Relaxed structures: I41/amd TiO2(112) on P-4m2 Si3Ge(112) [diamond structure (110)]

3 cells of TiO2(112) on 2 of Si3Ge(112), with [11-1] along [1-10]; the film is strained by +0.2% and −3.4% in the plane and +2.3% along its normal. The learned potential PET-MAD placed the film on the substrate, for up to three pairs of terminations. DFT then relaxed up to 6 Å on each side of the interface, with the rest of the substrate held and the rest of the film rigid, and the same atoms of each slab alone.

The interface (24 Ge, 8 H, 96 O, 72 Si and 48 Ti atoms), relaxed in r2SCAN+rVV10:
248
Lattice="5.4703 0 0 0 15.5087 0 0 0 56" pbc="T T F"
H 3.58 1.839 6.72
H 0.528 3.796 6.706
H 3.625 5.804 6.69
H 0.485 7.722 6.733
H 3.58 9.593 6.72
H 0.528 11.55 6.706
H 3.625 13.559 6.69
H 0.485 15.477 6.733
Si 2.723 1.865 7.947
Si 1.407 3.798 7.913
Ge 2.717 5.775 7.93
Si 1.353 7.719 7.949
Si 2.723 9.62 7.947
Si 1.407 11.552 7.913
Ge 2.717 13.53 7.93
Si 1.353 15.473 7.949
Si 4.115 1.853 9.834
Ge 0.006 3.818 9.842
Si 4.115 9.607 9.834
Ge 0.006 11.573 9.842
Si 4.096 5.774 9.869
Si 5.467 7.686 9.861
Si 4.096 13.529 9.869
Si 5.467 15.441 9.861
Ge 2.735 1.874 11.785
Si 1.366 3.836 11.808
Si 2.737 5.747 11.79
Si 1.374 7.663 11.766
Ge 2.735 9.629 11.785
Si 1.366 11.59 11.808
Si 2.737 13.502 11.79
Si 1.374 15.418 11.766
Si 4.103 1.885 13.741
Si 0 3.805 13.722
Si 4.103 5.724 13.703
Ge 0 7.682 13.722
Si 4.103 9.64 13.741
Si 0 11.559 13.722
Si 4.103 13.478 13.703
Ge 0 15.436 13.722
Si 1.368 3.794 15.641
Si 1.368 11.549 15.641
Si 2.735 1.875 15.661
Ge 2.735 5.752 15.661
Si 1.368 7.71 15.68
Si 2.735 9.629 15.661
Ge 2.735 13.507 15.661
Si 1.368 15.465 15.68
Si 4.103 1.865 17.58
Ge 0 3.823 17.599
Si 4.103 5.781 17.618
Si 0 7.7 17.599
Si 4.103 9.619 17.58
Ge 0 11.577 17.599
Si 4.103 13.535 17.618
Si 0 15.454 17.599
Ge 2.735 1.893 19.538
Si 2.735 5.77 19.538
Si 1.368 7.69 19.518
Ge 2.735 9.648 19.538
Si 2.735 13.525 19.538
Si 1.368 15.444 19.518
Si 1.368 3.851 19.557
Si 1.368 11.606 19.557
Si 4.103 1.922 21.495
Si 0 3.841 21.476
Si 4.103 5.76 21.457
Ge 0 7.718 21.476
Si 4.103 9.676 21.495
Si 0 11.595 21.476
Si 4.103 13.514 21.457
Ge 0 15.472 21.476
Si 2.735 1.911 23.415
Si 1.368 3.831 23.395
Ge 2.735 5.789 23.415
Si 1.368 7.746 23.434
Si 2.735 9.666 23.415
Si 1.368 11.585 23.395
Ge 2.735 13.543 23.415
Si 1.368 15.501 23.434
Si 4.099 1.883 25.334
Ge 0.008 3.846 25.338
Si 4.103 9.633 25.349
Ge 5.429 11.604 25.329
Si 4.147 5.808 25.369
Si 0.037 7.72 25.362
Si 4.076 13.571 25.363
Si 5.452 15.48 25.359
Si 1.491 3.906 27.202
Si 1.495 7.634 27.234
Si 2.627 13.558 27.222
Ge 2.691 1.865 27.26
Ge 2.7 9.702 27.299
Si 1.294 11.622 27.292
Si 1.271 15.472 27.326
Si 2.905 5.754 27.356
Si 0.063 3.851 29
Ge 5.4 7.606 28.993
Si 4.065 13.669 29.035
Si 4.154 1.989 29.097
Si 4.149 9.638 29.187
Si 5.425 11.723 29.235
Ge 0.07 0.03 29.406
Si 4.04 5.677 29.472
O 0.759 3.462 30.507
O 0.925 12.047 30.548
O 3.254 13.821 30.513
O 3.514 2.541 30.559
O 0.749 7.986 30.652
O 3.493 9.213 30.685
Ti 2.034 2.621 31.822
Ti 4.757 3.917 31.841
Ti 2.262 7.844 31.807
Ti 2.064 12.87 31.783
Ti 4.729 14.415 31.815
Ti 5.053 9.038 31.957
O 0.966 14.095 32.593
O 1.958 1.087 32.817
O 3.976 7.904 32.808
O 3.808 13.12 32.775
O 4.63 0.347 32.863
O 0.851 3.606 32.944
O 4.719 5.436 32.899
O 1.985 6.351 32.904
O 1.315 9.005 32.854
O 3.526 3.041 32.993
O 4.763 10.546 33
O 1.986 11.549 33.052
Ti 0.838 0.027 34.1
Ti 3.538 1.456 34.113
Ti 0.856 5.179 34.087
Ti 3.64 11.721 34.139
Ti 3.606 6.505 34.156
Ti 0.897 10.4 34.191
O 2.537 0.086 35.011
O 5.3 1.368 34.981
O 2.603 5.158 35.003
O 5.333 6.502 35.055
O 2.641 10.395 35.1
O 5.365 11.734 35.085
O 0.508 3.974 35.54
O 3.251 7.78 35.498
O 0.521 9.116 35.51
O 3.27 13.005 35.492
O 0.517 14.287 35.456
O 3.233 2.579 35.583
Ti 4.987 2.631 36.503
Ti 2.251 3.96 36.504
Ti 4.987 7.801 36.503
Ti 2.251 9.129 36.504
Ti 4.987 12.97 36.503
Ti 2.251 14.299 36.504
O 1.235 2.668 37.496
O 3.965 3.913 37.507
O 1.235 7.837 37.496
O 3.965 9.082 37.507
O 1.235 13.007 37.496
O 3.965 14.252 37.507
O 1.958 0.096 37.885
O 4.686 1.34 37.897
O 1.958 5.265 37.885
O 4.686 6.509 37.897
O 1.958 10.435 37.885
O 4.686 11.679 37.897
Ti 3.672 0.046 38.888
Ti 0.936 1.375 38.889
Ti 3.672 5.216 38.888
Ti 0.936 6.544 38.889
Ti 3.672 10.386 38.888
Ti 0.936 11.714 38.889
O 5.391 0.083 39.882
O 2.65 1.328 39.892
O 5.391 5.253 39.882
O 2.65 6.498 39.892
O 5.391 10.422 39.882
O 2.65 11.667 39.892
O 0.643 2.68 40.271
O 3.372 3.924 40.283
O 0.643 7.85 40.271
O 3.372 9.094 40.283
O 0.643 13.02 40.271
O 3.372 14.263 40.283
Ti 2.357 2.631 41.274
Ti 5.091 3.96 41.275
Ti 2.357 7.801 41.274
Ti 5.091 9.129 41.275
Ti 2.357 12.97 41.274
Ti 5.091 14.299 41.275
O 4.076 2.668 42.267
O 1.335 3.913 42.278
O 4.076 7.837 42.267
O 1.335 9.082 42.278
O 4.076 13.007 42.267
O 1.335 14.252 42.278
O 4.799 0.096 42.656
O 2.057 1.34 42.668
O 4.799 5.265 42.656
O 2.057 6.509 42.668
O 4.799 10.435 42.656
O 2.057 11.679 42.668
Ti 1.042 0.046 43.659
Ti 3.777 1.375 43.661
Ti 1.042 5.216 43.659
Ti 3.777 6.544 43.661
Ti 1.042 10.386 43.659
Ti 3.777 11.714 43.661
O 2.748 0.063 44.646
O 0.009 1.358 44.65
O 2.748 5.232 44.646
O 0.009 6.528 44.65
O 2.748 10.402 44.646
O 0.009 11.697 44.65
O 3.433 2.657 45.031
O 0.697 3.94 45.035
O 3.433 7.826 45.031
O 0.697 9.11 45.035
O 3.433 12.996 45.031
O 0.697 14.279 45.035
Ti 5.16 2.708 46.023
Ti 2.425 3.882 46.023
Ti 5.16 7.878 46.023
Ti 2.425 9.052 46.023
Ti 5.16 13.048 46.023
Ti 2.425 14.221 46.023
O 1.359 2.64 47.049
O 1.359 7.809 47.049
O 1.359 12.979 47.049
O 4.093 3.951 47.051
O 4.093 9.12 47.051
O 4.093 14.29 47.051
O 1.996 0 47.359
O 4.732 1.422 47.359
O 1.996 5.17 47.359
O 4.732 6.591 47.359
O 1.996 10.339 47.359
O 4.732 11.761 47.359
Ti 3.873 0.256 48.368
Ti 1.138 1.167 48.368
Ti 3.873 5.426 48.368
Ti 1.138 6.336 48.368
Ti 3.873 10.595 48.368
Ti 1.138 11.506 48.368
O 2.655 1.319 49.347
O 2.655 6.489 49.347
O 2.655 11.659 49.347
O 5.388 0.108 49.35
O 5.388 5.277 49.35
O 5.388 10.447 49.35

The strained slab of I41/amd TiO2(112) alone (96 O and 48 Ti atoms), relaxed in r2SCAN+rVV10:
144
Lattice="5.4703 0 0 0 15.5087 0 0 0 32" pbc="T T F"
O 0.658 2.7 6.732
O 3.392 3.901 6.734
O 0.658 7.872 6.731
O 3.391 9.072 6.735
O 0.657 13.042 6.731
O 3.391 14.242 6.735
Ti 2.176 2.837 7.704
Ti 4.91 3.76 7.705
Ti 2.175 8.008 7.704
Ti 4.91 8.93 7.705
Ti 2.175 13.177 7.704
Ti 4.91 14.1 7.705
O 4.061 2.59 8.72
O 1.325 4.002 8.724
O 4.061 7.759 8.719
O 1.325 9.171 8.726
O 4.061 12.929 8.72
O 1.325 14.34 8.726
O 4.688 0.059 9.027
O 1.952 1.367 9.027
O 4.688 5.228 9.028
O 1.952 6.537 9.026
O 4.688 10.398 9.028
O 1.952 11.706 9.025
Ti 0.873 0.114 10.057
Ti 3.607 1.314 10.058
Ti 0.873 5.283 10.057
Ti 3.607 6.483 10.057
Ti 0.873 10.453 10.057
Ti 3.607 11.653 10.057
O 2.61 5.247 11.05
O 2.609 10.417 11.05
O 2.61 0.077 11.05
O 5.343 1.348 11.053
O 5.344 6.518 11.052
O 5.344 11.687 11.052
O 3.303 2.657 11.425
O 0.564 3.943 11.43
O 3.303 7.827 11.425
O 0.564 9.113 11.431
O 3.303 12.996 11.425
O 0.564 14.283 11.431
Ti 5.012 2.633 12.423
Ti 2.276 3.962 12.424
Ti 5.012 7.803 12.423
Ti 2.276 9.131 12.424
Ti 5.012 12.972 12.423
Ti 2.276 14.301 12.424
O 1.26 2.67 13.417
O 3.989 3.915 13.427
O 1.26 7.839 13.417
O 3.989 9.085 13.427
O 1.26 13.009 13.417
O 3.989 14.254 13.427
O 1.983 0.098 13.806
O 4.711 1.342 13.818
O 1.983 5.267 13.806
O 4.711 6.511 13.818
O 1.983 10.437 13.806
O 4.711 11.681 13.818
Ti 3.697 0.049 14.809
Ti 0.961 1.377 14.81
Ti 3.697 5.218 14.809
Ti 0.961 6.547 14.81
Ti 3.697 10.388 14.809
Ti 0.961 11.716 14.81
O 5.415 0.085 15.802
O 2.674 1.33 15.813
O 5.415 5.255 15.802
O 2.674 6.5 15.813
O 5.415 10.424 15.802
O 2.674 11.669 15.813
O 0.668 2.682 16.191
O 3.396 3.926 16.203
O 0.668 7.852 16.191
O 3.396 9.096 16.203
O 0.668 13.022 16.191
O 3.396 14.266 16.203
Ti 2.382 2.633 17.194
Ti 5.116 3.962 17.195
Ti 2.382 7.803 17.194
Ti 5.116 9.131 17.195
Ti 2.382 12.972 17.194
Ti 5.116 14.301 17.195
O 4.1 2.67 18.188
O 1.359 3.915 18.198
O 4.1 7.839 18.188
O 1.359 9.085 18.198
O 4.1 13.009 18.188
O 1.359 14.254 18.198
O 4.823 0.098 18.577
O 2.081 1.342 18.589
O 4.823 5.267 18.577
O 2.081 6.511 18.589
O 4.823 10.437 18.577
O 2.081 11.681 18.589
Ti 1.067 0.049 19.58
Ti 3.801 1.377 19.581
Ti 1.067 5.218 19.58
Ti 3.801 6.547 19.581
Ti 1.067 10.388 19.58
Ti 3.801 11.716 19.581
O 2.773 0.065 20.567
O 0.034 1.361 20.57
O 2.773 5.234 20.567
O 0.034 6.53 20.57
O 2.773 10.404 20.567
O 0.034 11.7 20.57
O 3.458 2.659 20.952
O 0.722 3.942 20.956
O 3.458 7.828 20.952
O 0.722 9.112 20.956
O 3.458 12.998 20.952
O 0.722 14.281 20.956
Ti 5.185 2.711 21.943
Ti 2.449 3.884 21.943
Ti 5.185 7.88 21.943
Ti 2.449 9.054 21.943
Ti 5.185 13.05 21.943
Ti 2.449 14.223 21.943
O 1.384 2.642 22.97
O 4.118 3.953 22.971
O 1.384 7.811 22.97
O 4.118 9.122 22.971
O 1.384 12.981 22.97
O 4.118 14.292 22.971
O 2.021 0.002 23.28
O 4.757 1.424 23.279
O 2.021 5.172 23.28
O 4.757 6.593 23.279
O 2.021 10.341 23.28
O 4.757 11.763 23.279
Ti 3.898 0.258 24.289
Ti 1.163 1.169 24.288
Ti 3.898 5.428 24.289
Ti 1.163 6.338 24.288
Ti 3.898 10.597 24.289
Ti 1.163 11.508 24.288
O 5.413 0.11 25.271
O 2.68 1.322 25.268
O 5.413 5.28 25.271
O 2.68 6.491 25.268
O 5.413 10.449 25.271
O 2.68 11.661 25.268
